Relaxed crystal structures

In4SbP3 (P-4m2), relaxed in r2SCAN+rVV10:
{"group": "P-4m2", "cell": {"a": 4.273, "c": 12.082}, "sites": [["Sb", "1a", 0, 0, 0], ["In", "2g", 0, 0.5, 0.1449], ["P", "2f", 0.5, 0.5, 0.2636], ["In", "2g", 0, 0.5, 0.618], ["P", "1d", 0, 0, 0.5]]}

SrIn2AsP (P63mc), relaxed in r2SCAN+rVV10:
{"group": "P6_3mc", "cell": {"a": 4.166, "c": 18.005}, "sites": [["Sr", "2a", 0, 0, 0], ["P", "2b", "1/3", "2/3", 0.1064], ["In", "2b", "2/3", "1/3", 0.1685], ["In", "2b", "2/3", "1/3", 0.3229], ["As", "2b", "1/3", "2/3", 0.3891]]}

BaIn2P2 (R-3m), relaxed in r2SCAN+rVV10:
{"group": "R-3m", "cell": {"a": 4.183, "c": 27.466}, "sites": [["Ba", "3a", 0, 0, 0], ["In", "6c", 0, 0, 0.4495], ["P", "6c", 0, 0, 0.2567]]}

Ca2In4As3P (P3m1), relaxed in r2SCAN+rVV10:
{"group": "P3m1", "cell": {"a": 4.123, "c": 17.631}, "sites": [["Ca", "1a", 0, 0, 0], ["P", "1b", "1/3", "2/3", 0.0996], ["In", "1c", "2/3", "1/3", 0.1648], ["In", "1c", "2/3", "1/3", 0.3224], ["As", "1b", "1/3", "2/3", 0.3922], ["Ca", "1a", 0, 0, 0.4958], ["As", "1c", "2/3", "1/3", 0.5989], ["In", "1b", "1/3", "2/3", 0.669], ["In", "1b", "1/3", "2/3", 0.8266], ["As", "1c", "2/3", "1/3", 0.8964]]}

Ba2In3GaP4 (P3m1), relaxed in r2SCAN+rVV10:
{"group": "P3m1", "cell": {"a": 4.125, "c": 18.122}, "sites": [["Ba", "1a", 0, 0, 0], ["P", "1b", "1/3", "2/3", 0.117], ["In", "1c", "2/3", "1/3", 0.1782], ["In", "1c", "2/3", "1/3", 0.3315], ["P", "1b", "1/3", "2/3", 0.3925], ["Ba", "1a", 0, 0, 0.5099], ["P", "1c", "2/3", "1/3", 0.627], ["In", "1b", "1/3", "2/3", 0.688], ["Ga", "1b", "1/3", "2/3", 0.8321], ["P", "1c", "2/3", "1/3", 0.8809]]}

Ba2In4AsP3 (P3m1), relaxed in r2SCAN+rVV10:
{"group": "P3m1", "cell": {"a": 4.209, "c": 18.413}, "sites": [["Ba", "1a", 0, 0, 0], ["P", "1b", "1/3", "2/3", 0.1136], ["In", "1c", "2/3", "1/3", 0.1724], ["In", "1c", "2/3", "1/3", 0.3233], ["P", "1b", "1/3", "2/3", 0.3819], ["Ba", "1a", 0, 0, 0.496], ["P", "1c", "2/3", "1/3", 0.6097], ["In", "1b", "1/3", "2/3", 0.6685], ["In", "1b", "1/3", "2/3", 0.8194], ["As", "1c", "2/3", "1/3", 0.8823]]}

Ba4In8AsP7 (P3m1), relaxed in r2SCAN+rVV10:
{"group": "P3m1", "cell": {"a": 4.193, "c": 36.762}, "sites": [["Ba", "1a", 0, 0, 0], ["P", "1b", "1/3", "2/3", 0.0571], ["In", "1c", "2/3", "1/3", 0.0866], ["In", "1c", "2/3", "1/3", 0.1622], ["P", "1b", "1/3", "2/3", 0.1917], ["Ba", "1a", 0, 0, 0.249], ["P", "1c", "2/3", "1/3", 0.3061], ["In", "1b", "1/3", "2/3", 0.3357], ["In", "1b", "1/3", "2/3", 0.4112], ["P", "1c", "2/3", "1/3", 0.4407], ["Ba", "1a", 0, 0, 0.498], ["P", "1b", "1/3", "2/3", 0.5551], ["In", "1c", "2/3", "1/3", 0.5847], ["In", "1c", "2/3", "1/3", 0.6603], ["P", "1b", "1/3", "2/3", 0.6898], ["Ba", "1a", 0, 0, 0.747], ["P", "1c", "2/3", "1/3", 0.8041], ["In", "1b", "1/3", "2/3", 0.8337], ["In", "1b", "1/3", "2/3", 0.9092], ["As", "1c", "2/3", "1/3", 0.9409]]}

BaCaIn4As2P2 (P-3m1), relaxed in r2SCAN+rVV10:
{"group": "P-3m1", "cell": {"a": 4.165, "c": 18.024}, "sites": [["Ba", "1a", 0, 0, 0], ["P", "2d", "1/3", "2/3", 0.1172], ["In", "2d", "2/3", "1/3", 0.1779], ["In", "2d", "2/3", "1/3", 0.3321], ["As", "2d", "1/3", "2/3", 0.3997], ["Ca", "1b", 0, 0, 0.5]]}

SrIn2AsP (Pnma), relaxed in r2SCAN+rVV10:
{"group": "Pnma", "cell": {"a": 17.995, "b": 4.165, "c": 7.218}, "sites": [["Sr", "4c", -0.0012, 0.25, 0.255], ["P", "4c", 0.1095, 0.25, 0.5829], ["As", "4c", 0.1078, 0.75, 0.0837], ["In", "4c", 0.173, 0.25, 0.9117], ["In", "4c", 0.1727, 0.75, 0.4212]]}

SrIn2AsP (P21/m), relaxed in r2SCAN+rVV10:
{"group": "P2_1/m", "cell": {"a": 9.868, "b": 4.181, "c": 12.968, "beta": 93.97}, "sites": [["Sr", "2e", 0.0648, 0.25, 0.339], ["Sr", "2e", 0.6516, 0.25, 0.9024], ["In", "2e", 0.0373, 0.25, 0.9038], ["In", "2e", 0.2598, 0.25, 0.7843], ["In", "2e", 0.4577, 0.25, 0.3355], ["In", "2e", 0.691, 0.25, 0.4676], ["P", "2e", 0.126, 0.25, 0.1016], ["As", "2e", 0.1565, 0.25, 0.5869], ["As", "2e", 0.5835, 0.25, 0.1521], ["P", "2e", 0.7042, 0.25, 0.6681]]}
